Relaxed structures: Fm-3m Pt(111) on Pm-3m FeNi3(111)

3 cells of Pt(111) on 1 of FeNi3(111), with [11-2] along [10-1]; the film is strained by +2.8% and +2.8% in the plane and −3.4% along its normal. The learned potential PET-MAD placed the film on the substrate, for up to three pairs of terminations. DFT then relaxed up to 6 Å on each side of the interface, with the rest of the substrate held and the rest of the film rigid, and the same atoms of each slab alone.

The strained slab of Fm-3m Pt(111) alone (Pt18), relaxed in r2SCAN+rVV10:
18
Lattice="4.9563 0 0 -2.4781 4.2923 0 0 0 24" pbc="T T F"
Pt 3.704 0.719 6.568
Pt 1.226 2.15 6.568
Pt -1.252 3.581 6.568
Pt 0.402 0.724 8.775
Pt 2.88 2.155 8.775
Pt 0.402 3.586 8.775
Pt 2.061 0.736 10.934
Pt -0.417 2.167 10.933
Pt 2.061 3.597 10.934
Pt 3.714 0.737 13.087
Pt 1.236 2.168 13.087
Pt -1.242 3.599 13.087
Pt 0.411 0.739 15.257
Pt 2.889 2.17 15.257
Pt 0.411 3.601 15.257
Pt 2.063 0.742 17.465
Pt -0.415 2.173 17.465
Pt 2.063 3.604 17.465
